Relaxed crystal structures

CoMn2OsO6 (P21/c), relaxed in r2SCAN+U:
{"group": "P2_1/n", "cell": {"a": 5.219, "b": 5.301, "c": 7.65, "beta": 90.2}, "sites": [["Mn", "4e", 1.0025, 0.0431, 0.2485], ["Co", "2c", 0, 0.5, 0], ["Os", "2b", 0.5, 0, 0], ["O", "4e", 0.1167, 0.4309, 0.2606], ["O", "4e", 0.66, 0.3087, 0.0647], ["O", "4e", 0.6877, 0.3269, 0.441]]}

CoMn2OsO6 (P1), relaxed in r2SCAN+U:
{"group": "P1", "cell": {"a": 5.094, "b": 5.139, "c": 5.486, "alpha": 117.44, "beta": 90.13, "gamma": 118.24}, "sites": [["Co", "1a", 0, 0, 0], ["Mn", "1a", 0.2059, 0.4203, 0.6214], ["Mn", "1a", 0.7179, 0.4456, 0.1678], ["Os", "1a", 0.5159, 0.0347, 0.5492], ["O", "1a", 0.1434, 0.5672, 0.362], ["O", "1a", 0.2931, 0.2224, 0.8133], ["O", "1a", 0.3921, 0.2025, 0.3377], ["O", "1a", 0.6126, 0.9316, 0.8263], ["O", "1a", 0.7645, 0.9079, 0.3162], ["O", "1a", 0.9048, 0.5029, 0.8015]]}

CoMn2ReO6 (P1), relaxed in r2SCAN+U:
{"group": "P1", "cell": {"a": 5.25, "b": 5.243, "c": 5.516, "alpha": 118.48, "beta": 90.5, "gamma": 119.35}, "sites": [["Co", "1a", 0, 0, 0], ["Mn", "1a", 0.2186, 0.45, 0.6672], ["Mn", "1a", 0.7183, 0.4313, 0.1597], ["Re", "1a", 0.5029, 0.0131, 0.5219], ["O", "1a", 0.1423, 0.5394, 0.3167], ["O", "1a", 0.2918, 0.1639, 0.7844], ["O", "1a", 0.3894, 0.1558, 0.3036], ["O", "1a", 0.6193, 0.9181, 0.7983], ["O", "1a", 0.742, 0.8995, 0.3103], ["O", "1a", 0.8671, 0.4971, 0.7951]]}

CoMn2TcO6 (P21/c), relaxed in r2SCAN+U:
{"group": "P2_1/n", "cell": {"a": 5.041, "b": 5.174, "c": 8.096, "beta": 90.99}, "sites": [["Mn", "4e", 0.9896, 0.0573, 0.2098], ["Co", "2c", 0, 0.5, 0], ["Tc", "2b", 0.5, 0, 0], ["O", "4e", 0.1549, 0.3855, 0.2839], ["O", "4e", 0.699, 0.2903, 0.1137], ["O", "4e", 0.6698, 0.3162, 0.4464]]}

CoMn2ReO6 (R3), relaxed in r2SCAN+U:
{"group": "R3", "cell": {"a": 5.228, "c": 14.024}, "sites": [["Re", "3a", 0, 0, 0.158], ["Co", "3a", 0, 0, 0.865], ["Mn", "3a", 0, 0, 0.3677], ["Mn", "3a", 0, 0, 0.6482], ["O", "9b", 0.2878, -0.0063, 0.2472], ["O", "9b", 0.6625, 0.9595, 0.7559]]}
